Relaxed structures from a DFT study of Th at the coincidence interface of Ir(111) with N-terminated TiN(111)

They can include metastable forms and reference structures, such as a clean host or a free molecule. Learned potentials proposed many of the starting structures, and made any amorphous part.

A periodic cell (Ir92N52ThTi39), relaxed in r2SCAN with the first 42 atoms held:
184
Lattice="10.8748 0 0 -5.4374 9.4178 0 0.0246 1.0838 21.7513" pbc="T T T"
Ti 7.55 0.943 17.796
Ti -0.409 1.743 17.827
Ti 2.505 2.425 17.762
Ti 5.468 3.04 17.786
Ti 0.479 4.67 17.812
Ti 3.389 5.272 17.8
Ti 1.255 7.512 17.805
Ti 4.16 8.182 17.803
Ti -3.866 8.955 17.81
Ti -0.899 9.644 17.826
Ti 8.428 3.881 17.874
Ti 6.262 5.952 17.871
Ti -1.74 6.808 17.893
N 5.825 1.366 18.747
N 0.884 2.955 18.691
N 3.794 3.553 18.684
N -2.586 10.158 18.69
N 8.801 2.199 18.814
N 6.695 4.219 18.769
N -1.159 5.136 18.775
N 1.765 5.807 18.752
N 4.616 6.474 18.802
N -3.465 7.292 18.777
N -0.461 7.974 18.8
N 5.375 9.483 18.754
N 2.506 8.688 18.97
Ir 9.23 3.09 20.644
Ir 5.172 5.687 20.643
Ir -1.414 7.909 20.645
Ir 1.109 3.146 20.675
Ir 3.842 3.274 20.67
Ir 6.533 3.368 20.664
Ir -0.319 5.431 20.665
Ir 2.393 5.567 20.666
Ir 1.184 7.924 20.712
Ir 3.858 7.929 20.713
Ir 6.763 7.881 20.669
Ir 2.51 10.25 20.707
Ir 5.287 10.157 20.667
Ir -2.848 10.258 20.674
Ir -0.138 10.369 20.663
Ir 7.953 5.562 20.823
Ir -0.229 1.296 1.103
Ir 2.491 1.327 1.096
Ir 7.891 1.307 1.099
Ir 5.184 1.358 1.101
Ir -1.6 3.631 1.139
Ir 1.107 3.644 1.104
Ir 3.824 3.69 1.103
Ir 6.525 3.705 1.141
Ir -0.199 6.012 1.1
Ir 2.484 6.013 1.132
Ir -2.893 6.054 1.145
Ir 5.219 6.063 1.097
Ir -4.26 8.39 1.102
Ir -1.559 8.403 1.104
Ir 1.125 8.395 1.129
Ir 3.864 8.381 1.126
Ir 1.122 0.536 3.316
Ir 3.84 0.539 3.327
Ir 6.571 0.527 3.302
Ir 9.282 0.525 3.309
Ir -0.247 2.883 3.326
Ir 2.472 2.89 3.323
Ir 5.213 2.88 3.331
Ir 7.922 2.878 3.329
Ir -1.59 5.232 3.349
Ir 1.131 5.241 3.321
Ir 3.863 5.243 3.315
Ir 6.582 5.235 3.321
Ir -2.948 7.59 3.336
Ir -0.222 7.598 3.329
Ir 2.498 7.589 3.314
Ir 5.22 7.59 3.299
Ir 3.83 2.105 5.537
Ir 6.556 2.078 5.543
Ir -0.218 4.444 5.546
Ir 2.495 4.434 5.508
Ir 5.218 4.431 5.533
Ir -1.582 6.806 5.538
Ir 1.13 6.815 5.534
Ir 3.856 6.773 5.521
Ir 6.579 6.788 5.536
Ir -2.955 9.168 5.532
Ir -0.261 9.18 5.5
Ir 2.493 9.151 5.549
Ir 5.231 9.164 5.491
Ir 1.125 2.091 5.553
Ir 9.281 2.078 5.552
Ir 7.941 4.432 5.563
Ir 5.149 1.31 7.722
Ir 3.882 3.664 7.735
Ir 2.494 6.017 7.707
Ir 3.924 8.311 7.665
Ir -1.628 8.381 7.75
Ir 1.078 8.384 7.711
Ir 7.904 1.246 7.794
Ir -0.265 1.277 7.755
Ir 2.435 1.335 7.796
Ir -1.56 3.609 7.77
Ir 6.579 3.598 7.771
Ir 1.186 3.692 7.778
Ir 5.213 5.922 7.751
Ir -2.928 5.975 7.753
Ir -0.21 6.029 7.758
Ir -4.32 8.349 7.754
Ir 6.272 0.86 9.946
Ir -0.014 2.841 9.935
Ir 2.747 3.116 9.916
Ir 6.71 4.985 9.92
Ir -1.502 5.192 9.924
Ir 1.175 5.315 9.903
Ir 5.312 7.277 9.894
Ir -2.991 7.519 9.935
Ir -0.329 7.69 9.912
Ir 3.587 0.541 9.963
Ir 8.17 2.672 9.96
Ir -4.664 9.76 9.967
Th 2.621 7.897 10.128
N 3.722 3.655 11.64
N 4.53 6.662 11.726
N 5.899 1.439 11.808
N 8.743 2.172 11.818
N 0.758 2.895 11.799
N 6.657 4.428 11.815
N 1.737 5.904 11.783
N 5.415 9.493 11.801
N 2.986 0.696 11.86
N -1.296 5.114 11.905
N -3.314 7.293 11.894
N -0.354 7.979 11.9
N 2.537 8.769 12.11
Ti 4.213 1.986 12.631
Ti 2.055 4.129 12.631
Ti 4.929 4.902 12.595
Ti 1.29 1.207 12.739
Ti 7.089 2.734 12.741
Ti -0.882 3.403 12.783
Ti 7.906 5.606 12.826
Ti 0.021 6.271 12.752
Ti 5.845 7.782 12.774
Ti -2.034 8.448 12.807
Ti 0.854 9.218 12.868
Ti 3.795 9.981 12.877
Ti 2.952 7.011 13.035
N 2.504 2.447 14.044
N -0.418 1.739 14.116
N 5.427 3.154 14.052
N 8.351 3.889 14.116
N 0.425 4.62 14.088
N 3.369 5.301 14.065
N 6.259 6.068 14.102
N -1.672 6.781 14.146
N -3.761 8.961 14.113
N -0.832 9.684 14.126
N 7.525 1.018 14.164
N 1.249 7.494 14.162
N 4.216 8.239 14.15
Ti 3.772 3.67 15.201
Ti 5.846 1.443 15.295
Ti 8.743 2.208 15.332
Ti 0.823 2.928 15.257
Ti 6.68 4.367 15.294
Ti -1.269 5.102 15.324
Ti 1.693 5.81 15.317
Ti 4.644 6.55 15.323
Ti -3.355 7.28 15.329
Ti -0.38 7.951 15.332
Ti 5.412 9.457 15.306
Ti -2.501 10.159 15.269
Ti 2.528 8.714 15.37
N 4.181 1.928 16.439
N 2.109 4.112 16.447
N 1.253 1.24 16.451
N 7.108 2.661 16.496
N -0.833 3.406 16.488
N 5.025 4.825 16.474
N 7.942 5.565 16.527
N 0.009 6.295 16.511
N 2.935 7.011 16.52
N 5.846 7.743 16.508
N -2.107 8.466 16.49
N 0.837 9.185 16.519
N 3.765 9.922 16.528

A periodic cell (Ir92N52ThTi39), relaxed in r2SCAN with the first 42 atoms held:
184
Lattice="10.8748 0 0 -5.4374 9.4178 0 0.0246 1.0838 21.7513" pbc="T T T"
Ti 7.55 0.943 17.796
Ti -0.409 1.743 17.827
Ti 2.505 2.425 17.762
Ti 5.468 3.04 17.786
Ti 0.479 4.67 17.812
Ti 3.389 5.272 17.8
Ti 1.255 7.512 17.805
Ti 4.16 8.182 17.803
Ti -3.866 8.955 17.81
Ti -0.899 9.644 17.826
Ti 8.428 3.881 17.874
Ti 6.262 5.952 17.871
Ti -1.74 6.808 17.893
N 5.825 1.366 18.747
N 0.884 2.955 18.691
N 3.794 3.553 18.684
N -2.586 10.158 18.69
N 8.801 2.199 18.814
N 6.695 4.219 18.769
N -1.159 5.136 18.775
N 1.765 5.807 18.752
N 4.616 6.474 18.802
N -3.465 7.292 18.777
N -0.461 7.974 18.8
N 5.375 9.483 18.754
N 2.506 8.688 18.97
Ir 9.23 3.09 20.644
Ir 5.172 5.687 20.643
Ir -1.414 7.909 20.645
Ir 1.109 3.146 20.675
Ir 3.842 3.274 20.67
Ir 6.533 3.368 20.664
Ir -0.319 5.431 20.665
Ir 2.393 5.567 20.666
Ir 1.184 7.924 20.712
Ir 3.858 7.929 20.713
Ir 6.763 7.881 20.669
Ir 2.51 10.25 20.707
Ir 5.287 10.157 20.667
Ir -2.848 10.258 20.674
Ir -0.138 10.369 20.663
Ir 7.953 5.562 20.823
Ir -0.224 1.305 1.104
Ir 2.498 1.338 1.094
Ir 7.897 1.315 1.101
Ir 5.194 1.365 1.105
Ir -1.59 3.64 1.137
Ir 1.122 3.655 1.108
Ir 3.833 3.702 1.103
Ir 6.533 3.715 1.143
Ir -0.19 6.021 1.102
Ir 2.496 6.022 1.13
Ir -2.884 6.065 1.143
Ir 5.227 6.073 1.098
Ir -4.254 8.397 1.102
Ir -1.548 8.409 1.108
Ir 1.134 8.405 1.132
Ir 3.874 8.389 1.126
Ir 1.138 0.546 3.317
Ir 3.853 0.543 3.334
Ir 6.579 0.542 3.316
Ir 9.298 0.538 3.309
Ir -0.225 2.895 3.312
Ir 2.501 2.893 3.327
Ir 5.225 2.895 3.33
Ir 7.932 2.893 3.319
Ir -1.577 5.251 3.342
Ir 1.159 5.258 3.315
Ir 3.881 5.267 3.326
Ir 6.593 5.254 3.321
Ir -2.935 7.606 3.341
Ir -0.206 7.614 3.336
Ir 2.517 7.611 3.311
Ir 5.235 7.61 3.312
Ir 1.15 2.111 5.547
Ir 3.843 2.124 5.512
Ir 6.569 2.107 5.545
Ir 9.333 2.127 5.494
Ir -0.177 4.473 5.509
Ir 2.531 4.466 5.522
Ir 5.244 4.452 5.543
Ir -1.562 6.823 5.539
Ir 1.167 6.806 5.512
Ir 6.593 6.808 5.542
Ir -2.945 9.177 5.548
Ir -0.214 9.166 5.549
Ir 2.509 9.173 5.548
Ir 5.215 9.168 5.548
Ir 7.963 4.46 5.554
Ir 3.88 6.811 5.558
Ir 5.159 1.31 7.735
Ir 7.983 1.347 7.673
Ir -1.499 3.685 7.705
Ir 3.922 3.686 7.735
Ir -0.183 6.064 7.738
Ir 1.146 8.393 7.744
Ir -0.227 1.328 7.751
Ir 2.473 1.365 7.779
Ir 6.606 3.609 7.811
Ir 1.225 3.725 7.758
Ir -2.917 6.011 7.755
Ir 5.252 5.952 7.764
Ir 2.549 6.057 7.759
Ir -4.337 8.376 7.766
Ir -1.616 8.408 7.773
Ir 3.859 8.393 7.788
Ir 3.553 0.54 9.934
Ir 0.068 2.896 9.937
Ir 8.307 2.878 9.888
Ir 2.811 3.136 9.909
Ir 6.701 5.065 9.938
Ir -1.462 5.245 9.924
Ir 1.214 5.349 9.909
Ir 5.134 7.309 9.937
Ir -3.043 7.527 9.935
Ir 2.569 7.58 9.937
Ir -0.322 7.655 9.906
Ir -4.721 9.76 9.966
Th 6.672 0.717 10.176
N 3.701 3.636 11.675
N 4.583 6.592 11.741
N 2.957 0.689 11.85
N 8.637 2.139 11.77
N 0.736 2.879 11.821
N 6.633 4.412 11.824
N 1.642 5.794 11.82
N 2.444 8.685 11.755
N 5.38 9.463 11.78
N -1.321 5.1 11.904
N -3.334 7.285 11.894
N -0.333 8.003 11.89
N 5.845 1.457 12.078
Ti 4.911 4.893 12.642
Ti 1.235 1.169 12.732
Ti 4.138 1.976 12.676
Ti -0.937 3.352 12.738
Ti 2.026 4.088 12.681
Ti 7.04 2.763 12.829
Ti 7.881 5.607 12.822
Ti -0.025 6.262 12.767
Ti 2.896 7.032 12.777
Ti 5.824 7.775 12.77
Ti -2.036 8.447 12.777
Ti 3.71 9.918 12.797
Ti 0.826 9.137 13.078
N -0.448 1.705 14.081
N 2.489 2.432 14.064
N 5.405 3.175 14.114
N 8.339 3.875 14.125
N 0.387 4.592 14.099
N 3.345 5.313 14.057
N 6.247 6.059 14.11
N -1.688 6.769 14.145
N 1.256 7.457 14.144
N 4.166 8.222 14.085
N -3.789 8.945 14.109
N 7.537 0.968 14.153
N -0.867 9.645 14.154
Ti 3.766 3.65 15.231
Ti 5.851 1.415 15.336
Ti 8.73 2.155 15.31
Ti 0.799 2.911 15.258
Ti 6.672 4.367 15.323
Ti -1.273 5.073 15.323
Ti 1.696 5.826 15.283
Ti 4.611 6.55 15.286
Ti -3.381 7.273 15.323
Ti 2.533 8.681 15.347
Ti 5.394 9.451 15.29
Ti -2.504 10.134 15.261
Ti -0.422 7.931 15.36
N 1.226 1.224 16.446
N 4.164 1.929 16.448
N 2.096 4.102 16.437
N 7.106 2.65 16.504
N -0.84 3.395 16.483
N 5.01 4.832 16.472
N 7.933 5.559 16.529
N 0.007 6.278 16.512
N 2.93 6.996 16.513
N 5.828 7.739 16.496
N -2.117 8.451 16.498
N 0.832 9.17 16.529
N 3.76 9.904 16.521

A periodic cell (Ir92N52ThTi39), relaxed in r2SCAN with the first 42 atoms held:
184
Lattice="10.8748 0 0 -5.4374 9.4178 0 0.0246 1.0838 21.7513" pbc="T T T"
Ti 7.55 0.943 17.796
Ti -0.409 1.743 17.827
Ti 2.505 2.425 17.762
Ti 5.468 3.04 17.786
Ti 0.479 4.67 17.812
Ti 3.389 5.272 17.8
Ti 1.255 7.512 17.805
Ti 4.16 8.182 17.803
Ti -3.866 8.955 17.81
Ti -0.899 9.644 17.826
Ti 8.428 3.881 17.874
Ti 6.262 5.952 17.871
Ti -1.74 6.808 17.893
N 5.825 1.366 18.747
N 0.884 2.955 18.691
N 3.794 3.553 18.684
N -2.586 10.158 18.69
N 8.801 2.199 18.814
N 6.695 4.219 18.769
N -1.159 5.136 18.775
N 1.765 5.807 18.752
N 4.616 6.474 18.802
N -3.465 7.292 18.777
N -0.461 7.974 18.8
N 5.375 9.483 18.754
N 2.506 8.688 18.97
Ir 9.23 3.09 20.644
Ir 5.172 5.687 20.643
Ir -1.414 7.909 20.645
Ir 1.109 3.146 20.675
Ir 3.842 3.274 20.67
Ir 6.533 3.368 20.664
Ir -0.319 5.431 20.665
Ir 2.393 5.567 20.666
Ir 1.184 7.924 20.712
Ir 3.858 7.929 20.713
Ir 6.763 7.881 20.669
Ir 2.51 10.25 20.707
Ir 5.287 10.157 20.667
Ir -2.848 10.258 20.674
Ir -0.138 10.369 20.663
Ir 7.953 5.562 20.823
Ir -0.224 1.287 1.107
Ir 2.49 1.319 1.089
Ir 5.183 1.349 1.1
Ir 7.895 1.303 1.1
Ir -1.597 3.624 1.139
Ir 1.108 3.633 1.099
Ir 3.825 3.683 1.104
Ir 6.526 3.701 1.14
Ir -2.891 6.048 1.145
Ir -0.197 6.001 1.095
Ir 2.486 6.006 1.125
Ir 5.221 6.059 1.098
Ir -4.26 8.385 1.104
Ir -1.558 8.394 1.106
Ir 1.126 8.387 1.124
Ir 3.87 8.376 1.125
Ir 1.125 0.505 3.341
Ir 3.835 0.52 3.324
Ir 6.564 0.518 3.292
Ir 9.285 0.512 3.304
Ir -0.24 2.867 3.327
Ir 2.476 2.872 3.321
Ir 5.207 2.87 3.325
Ir 7.92 2.867 3.325
Ir -1.587 5.218 3.344
Ir 1.143 5.225 3.305
Ir 3.87 5.226 3.31
Ir 6.584 5.224 3.325
Ir -2.943 7.569 3.339
Ir -0.22 7.578 3.322
Ir 2.506 7.577 3.302
Ir 5.225 7.573 3.306
Ir 1.127 2.043 5.541
Ir 3.829 2.076 5.527
Ir 6.555 2.068 5.536
Ir 9.286 2.073 5.542
Ir -0.194 4.407 5.515
Ir 2.505 4.423 5.514
Ir 5.229 4.418 5.541
Ir -1.567 6.781 5.549
Ir 1.14 6.768 5.498
Ir 3.857 6.764 5.544
Ir 6.582 6.772 5.546
Ir -2.961 9.133 5.545
Ir 5.2 9.115 5.549
Ir -0.267 9.153 5.495
Ir 2.515 9.156 5.483
Ir 7.955 4.422 5.565
Ir 1.129 8.363 7.547
Ir -0.259 1.268 7.749
Ir 5.136 1.253 7.716
Ir 1.21 3.629 7.737
Ir 3.891 3.633 7.718
Ir -0.192 5.988 7.743
Ir 2.519 5.987 7.729
Ir 7.897 1.249 7.762
Ir 2.453 1.276 7.796
Ir -1.517 3.636 7.753
Ir 6.594 3.591 7.757
Ir 5.225 5.905 7.766
Ir -2.912 5.982 7.774
Ir -4.337 8.325 7.776
Ir -1.594 8.323 7.82
Ir 3.819 8.294 7.75
Ir 0.057 2.822 9.926
Ir 2.826 3.044 9.912
Ir 6.707 5.001 9.915
Ir 1.296 5.121 9.87
Ir -1.482 5.207 9.923
Ir 5.049 7.28 9.911
Ir -3.074 7.489 9.925
Ir 3.612 0.519 9.983
Ir 6.236 1.186 9.963
Ir 8.28 2.725 9.972
Ir 3.302 9.508 10.03
Ir -4.794 9.693 9.99
Th 0.744 7.798 10.171
N 3.709 3.669 11.659
N 1.592 5.923 11.741
N 4.56 6.641 11.742
N 0.755 2.922 11.815
N 6.648 4.458 11.817
N 2.498 8.765 11.771
N 2.964 0.716 11.854
N 5.884 1.48 11.883
N 8.734 2.26 11.87
N -1.262 5.187 11.906
N -3.323 7.314 11.896
N 5.462 9.478 11.868
N -0.374 8.021 12.063
Ti 4.189 2.008 12.639
Ti 2.03 4.187 12.632
Ti 4.919 4.919 12.614
Ti 1.276 1.245 12.755
Ti 7.071 2.777 12.758
Ti -0.885 3.443 12.777
Ti 7.915 5.628 12.806
Ti 2.923 7.065 12.814
Ti 5.847 7.786 12.784
Ti -2.054 8.483 12.811
Ti 3.746 9.951 12.791
Ti -0.038 6.304 12.982
Ti 0.865 9.261 12.995
N 3.344 5.345 14.03
N 7.546 1.02 14.147
N -0.426 1.745 14.106
N 2.503 2.469 14.055
N 5.42 3.184 14.071
N 8.348 3.918 14.129
N 0.421 4.624 14.117
N 6.257 6.075 14.11
N 4.185 8.256 14.097
N -3.766 8.971 14.132
N -1.698 6.795 14.178
N 1.285 7.528 14.152
N -0.84 9.712 14.152
Ti 3.767 3.675 15.205
Ti 5.853 1.463 15.318
Ti 8.744 2.193 15.313
Ti 0.817 2.961 15.262
Ti 6.674 4.385 15.303
Ti 1.718 5.851 15.303
Ti 4.619 6.571 15.294
Ti -3.353 7.286 15.329
Ti 2.528 8.706 15.336
Ti 5.406 9.477 15.3
Ti -2.497 10.171 15.269
Ti -1.277 5.103 15.359
Ti -0.389 7.984 15.374
N 1.241 1.241 16.448
N 4.175 1.952 16.443
N 2.109 4.124 16.443
N 7.112 2.667 16.499
N -0.834 3.41 16.494
N 5.017 4.847 16.464
N 7.932 5.571 16.538
N 0.013 6.304 16.52
N 2.941 7.019 16.517
N 5.829 7.755 16.497
N -2.111 8.478 16.5
N 0.842 9.196 16.53
N 3.766 9.928 16.519

A periodic cell (Ir93N52Ti39), relaxed in r2SCAN with the first 42 atoms held:
184
Lattice="10.8748 0 0 -5.4374 9.4178 0 0.0246 1.0838 21.7513" pbc="T T T"
Ti 7.55 0.943 17.796
Ti -0.409 1.743 17.827
Ti 2.505 2.425 17.762
Ti 5.468 3.04 17.786
Ti 0.479 4.67 17.812
Ti 3.389 5.272 17.8
Ti 1.255 7.512 17.805
Ti 4.16 8.182 17.803
Ti -3.866 8.955 17.81
Ti -0.899 9.644 17.826
Ti 8.428 3.881 17.874
Ti 6.262 5.952 17.871
Ti -1.74 6.808 17.893
N 5.825 1.366 18.747
N 0.884 2.955 18.691
N 3.794 3.553 18.684
N -2.586 10.158 18.69
N 8.801 2.199 18.814
N 6.695 4.219 18.769
N -1.159 5.136 18.775
N 1.765 5.807 18.752
N 4.616 6.474 18.802
N -3.465 7.292 18.777
N -0.461 7.974 18.8
N 5.375 9.483 18.754
N 2.506 8.688 18.97
Ir 9.23 3.09 20.644
Ir 5.172 5.687 20.643
Ir -1.414 7.909 20.645
Ir 1.109 3.146 20.675
Ir 3.842 3.274 20.67
Ir 6.533 3.368 20.664
Ir -0.319 5.431 20.665
Ir 2.393 5.567 20.666
Ir 1.184 7.924 20.712
Ir 3.858 7.929 20.713
Ir 6.763 7.881 20.669
Ir 2.51 10.25 20.707
Ir 5.287 10.157 20.667
Ir -2.848 10.258 20.674
Ir -0.138 10.369 20.663
Ir 7.953 5.562 20.823
Ir -0.235 1.292 1.12
Ir 2.486 1.322 1.104
Ir 7.887 1.305 1.111
Ir 5.178 1.352 1.109
Ir 1.099 3.645 1.114
Ir 3.815 3.686 1.112
Ir 6.518 3.704 1.146
Ir -0.206 6.012 1.106
Ir 2.476 6.013 1.133
Ir 5.21 6.063 1.105
Ir -4.269 8.391 1.113
Ir -1.566 8.4 1.116
Ir 1.117 8.392 1.136
Ir 3.859 8.382 1.135
Ir -1.605 3.632 1.151
Ir -2.901 6.053 1.154
Ir 6.552 0.524 3.315
Ir 9.265 0.517 3.332
Ir -0.256 2.883 3.348
Ir 2.462 2.884 3.34
Ir 5.193 2.875 3.337
Ir 7.907 2.872 3.338
Ir 1.124 5.24 3.333
Ir 3.852 5.232 3.317
Ir 6.567 5.232 3.332
Ir -2.958 7.587 3.347
Ir 2.488 7.586 3.325
Ir 5.207 7.586 3.316
Ir 1.112 0.521 3.366
Ir 3.829 0.53 3.354
Ir -1.601 5.23 3.358
Ir -0.23 7.595 3.35
Ir 2.483 4.446 5.537
Ir 3.834 6.77 5.545
Ir 1.105 2.074 5.564
Ir 3.816 2.088 5.556
Ir 6.536 2.069 5.556
Ir 9.255 2.073 5.562
Ir -0.229 4.439 5.558
Ir 5.209 4.426 5.554
Ir 7.927 4.431 5.575
Ir -1.593 6.801 5.554
Ir 1.11 6.813 5.564
Ir 6.562 6.785 5.551
Ir -2.967 9.147 5.574
Ir -0.255 9.143 5.575
Ir 2.455 9.137 5.57
Ir 5.178 9.13 5.56
Ir 3.856 3.654 7.748
Ir 2.482 6.014 7.725
Ir 3.834 8.286 7.731
Ir 7.88 1.248 7.766
Ir -0.28 1.287 7.762
Ir 2.413 1.314 7.819
Ir 5.092 1.297 7.751
Ir -1.568 3.629 7.765
Ir 6.559 3.595 7.776
Ir 1.178 3.678 7.766
Ir 5.2 5.918 7.774
Ir -2.94 5.992 7.775
Ir -0.23 6.024 7.768
Ir -4.353 8.343 7.782
Ir -1.621 8.348 7.837
Ir 1.078 8.335 7.892
Ir 6.269 0.855 9.909
Ir 0.023 2.9 9.949
Ir 2.718 3.1 9.943
Ir 6.683 5.009 9.92
Ir -1.542 5.186 9.916
Ir 1.187 5.31 9.872
Ir 5.101 7.299 9.921
Ir -3.082 7.506 9.923
Ir 3.617 0.552 9.972
Ir 8.207 2.671 9.978
Ir 3.402 9.456 9.976
Ir -4.768 9.741 9.994
Ir 1.257 7.848 10.578
N 3.725 3.653 11.647
N 1.704 5.882 11.711
N 4.6 6.634 11.738
N 2.616 8.762 11.729
N 2.995 0.71 11.845
N 5.921 1.458 11.794
N 0.784 2.917 11.815
N 6.673 4.447 11.814
N -0.35 7.985 11.815
N 8.758 2.238 11.857
N -1.279 5.13 11.886
N -3.295 7.303 11.89
N 5.494 9.48 11.874
Ti 4.239 1.986 12.625
Ti 4.949 4.898 12.61
Ti 7.091 2.753 12.731
Ti 2.078 4.133 12.66
Ti 0.017 6.296 12.736
Ti -1.953 8.455 12.734
Ti 1.321 1.229 12.753
Ti -0.861 3.42 12.81
Ti 7.931 5.621 12.819
Ti 3.001 7.035 12.84
Ti 5.893 7.787 12.791
Ti 3.79 9.968 12.815
Ti 0.894 9.229 12.872
N 2.515 2.467 14.043
N 3.372 5.333 14.032
N 7.545 1 14.123
N -0.419 1.732 14.1
N 5.439 3.164 14.051
N 8.363 3.905 14.123
N 0.429 4.64 14.092
N 6.279 6.071 14.108
N -1.651 6.795 14.13
N 1.287 7.52 14.083
N 4.198 8.245 14.096
N -3.74 8.96 14.123
N -0.804 9.689 14.093
Ti 3.78 3.674 15.205
Ti 5.864 1.443 15.283
Ti 8.751 2.199 15.32
Ti 0.834 2.939 15.266
Ti 6.694 4.375 15.297
Ti -1.25 5.113 15.326
Ti 1.711 5.845 15.269
Ti 4.635 6.564 15.296
Ti -3.348 7.298 15.327
Ti -0.367 7.968 15.314
Ti 2.542 8.707 15.323
Ti 5.408 9.474 15.297
Ti -2.487 10.16 15.255
N 1.258 1.239 16.444
N 4.191 1.936 16.429
N 2.114 4.124 16.435
N 7.114 2.659 16.491
N -0.829 3.409 16.483
N 5.027 4.838 16.464
N 7.949 5.572 16.523
N 0.024 6.302 16.499
N 2.94 7.017 16.503
N 5.847 7.748 16.496
N -2.091 8.47 16.482
N 0.849 9.185 16.506
N 3.767 9.92 16.517

A periodic cell (Ir92N52ThTi39), relaxed in r2SCAN with the first 42 atoms held:
184
Lattice="10.8748 0 0 -5.4374 9.4178 0 0.0246 1.0838 21.7513" pbc="T T T"
Ti 7.55 0.943 17.796
Ti -0.409 1.743 17.827
Ti 2.505 2.425 17.762
Ti 5.468 3.04 17.786
Ti 0.479 4.67 17.812
Ti 3.389 5.272 17.8
Ti 1.255 7.512 17.805
Ti 4.16 8.182 17.803
Ti -3.866 8.955 17.81
Ti -0.899 9.644 17.826
Ti 8.428 3.881 17.874
Ti 6.262 5.952 17.871
Ti -1.74 6.808 17.893
N 5.825 1.366 18.747
N 0.884 2.955 18.691
N 3.794 3.553 18.684
N -2.586 10.158 18.69
N 8.801 2.199 18.814
N 6.695 4.219 18.769
N -1.159 5.136 18.775
N 1.765 5.807 18.752
N 4.616 6.474 18.802
N -3.465 7.292 18.777
N -0.461 7.974 18.8
N 5.375 9.483 18.754
N 2.506 8.688 18.97
Ir 9.23 3.09 20.644
Ir 5.172 5.687 20.643
Ir -1.414 7.909 20.645
Ir 1.109 3.146 20.675
Ir 3.842 3.274 20.67
Ir 6.533 3.368 20.664
Ir -0.319 5.431 20.665
Ir 2.393 5.567 20.666
Ir 1.184 7.924 20.712
Ir 3.858 7.929 20.713
Ir 6.763 7.881 20.669
Ir 2.51 10.25 20.707
Ir 5.287 10.157 20.667
Ir -2.848 10.258 20.674
Ir -0.138 10.369 20.663
Ir 7.953 5.562 20.823
Ir -0.233 1.314 1.111
Ir 2.487 1.345 1.099
Ir 7.888 1.323 1.103
Ir 5.184 1.375 1.103
Ir -1.602 3.647 1.147
Ir 1.107 3.663 1.107
Ir 3.821 3.708 1.117
Ir 6.52 3.723 1.141
Ir -0.197 6.027 1.117
Ir 2.484 6.031 1.134
Ir 5.215 6.078 1.099
Ir -4.263 8.404 1.105
Ir -1.562 8.425 1.123
Ir 1.121 8.413 1.128
Ir 3.862 8.399 1.13
Ir -2.906 6.066 1.158
Ir 9.279 0.55 3.322
Ir 1.125 0.566 3.329
Ir 3.834 0.571 3.34
Ir 6.561 0.558 3.318
Ir -0.241 2.907 3.332
Ir 2.48 2.915 3.345
Ir 5.202 2.91 3.348
Ir 7.916 2.903 3.332
Ir 1.131 5.263 3.327
Ir 3.849 5.276 3.335
Ir 6.566 5.264 3.325
Ir -2.943 7.628 3.339
Ir -0.219 7.628 3.336
Ir 2.494 7.621 3.319
Ir 5.218 7.624 3.306
Ir -1.583 5.257 3.353
Ir 7.932 4.494 5.535
Ir -1.58 6.846 5.538
Ir 1.129 6.841 5.538
Ir 6.59 6.838 5.52
Ir -0.256 9.197 5.543
Ir 5.198 9.199 5.545
Ir 1.148 2.139 5.58
Ir 6.529 2.133 5.557
Ir 9.273 2.126 5.55
Ir 3.828 2.154 5.583
Ir -0.214 4.487 5.559
Ir 2.509 4.48 5.572
Ir 5.202 4.478 5.558
Ir 3.853 6.825 5.551
Ir -2.955 9.21 5.573
Ir 2.479 9.193 5.554
Ir -0.266 1.342 7.749
Ir 5.164 1.371 7.749
Ir 1.142 3.739 7.747
Ir 6.625 3.65 7.714
Ir 2.517 6.093 7.742
Ir 5.233 6.087 7.682
Ir 7.892 1.314 7.775
Ir 2.449 1.424 7.83
Ir -1.576 3.691 7.765
Ir -2.936 6.026 7.751
Ir -0.199 6.087 7.767
Ir -4.334 8.412 7.766
Ir -1.63 8.425 7.777
Ir 1.102 8.445 7.772
Ir 3.851 8.414 7.77
Th 4.153 3.923 9.201
Ir 6.367 0.694 9.941
Ir 8.024 2.745 9.945
Ir -0.267 2.923 9.868
Ir 6.693 5.109 9.935
Ir -1.504 5.236 9.919
Ir 1.236 5.394 9.919
Ir -3.068 7.53 9.927
Ir -0.274 7.689 9.928
Ir 2.483 7.86 9.931
Ir 3.624 0.514 9.96
Ir 5.061 7.331 9.953
Ir -4.663 9.791 9.956
Ir 2.139 2.598 10.443
N 3.742 3.602 11.668
N 5.905 1.414 11.767
N 8.746 2.187 11.77
N 0.733 2.927 11.839
N 6.661 4.384 11.814
N 1.658 5.74 11.835
N 4.619 6.56 11.759
N 2.556 8.678 11.765
N 5.443 9.465 11.778
N 3.063 0.595 11.899
N -1.297 5.067 11.899
N -3.319 7.266 11.896
N -0.374 7.904 11.909
Ti 1.298 1.178 12.75
Ti 4.247 1.926 12.652
Ti 7.1 2.685 12.741
Ti 4.984 4.875 12.683
Ti 2.921 7.005 12.725
Ti -0.896 3.351 12.841
Ti 2.091 4.097 12.784
Ti 7.912 5.569 12.796
Ti 0.003 6.208 12.79
Ti 5.857 7.764 12.769
Ti -2.025 8.383 12.834
Ti 0.888 9.153 12.766
Ti 3.768 9.919 12.784
N 7.532 0.949 14.08
N -0.424 1.686 14.09
N 2.517 2.404 14.058
N 5.432 3.117 14.064
N 8.354 3.857 14.117
N 0.418 4.59 14.128
N 3.358 5.299 14.063
N 6.258 6.028 14.101
N 1.275 7.474 14.112
N 4.187 8.209 14.074
N -3.772 8.931 14.117
N -0.813 9.641 14.119
N -1.67 6.738 14.163
Ti 3.788 3.604 15.241
Ti 5.87 1.392 15.273
Ti 8.745 2.15 15.313
Ti 0.805 2.899 15.279
Ti 6.687 4.326 15.3
Ti -1.264 5.078 15.339
Ti 1.711 5.802 15.297
Ti 4.608 6.529 15.285
Ti -3.373 7.244 15.333
Ti -0.389 7.943 15.331
Ti 2.532 8.678 15.293
Ti 5.403 9.448 15.284
Ti -2.505 10.138 15.265
N 4.185 1.912 16.441
N 2.112 4.103 16.443
N 1.247 1.21 16.451
N 7.111 2.631 16.491
N -0.839 3.38 16.491
N 5.023 4.817 16.468
N 7.938 5.549 16.531
N 0.02 6.284 16.504
N 2.935 7.002 16.503
N 5.833 7.726 16.491
N -2.099 8.441 16.488
N 0.846 9.163 16.505
N 3.755 9.893 16.51
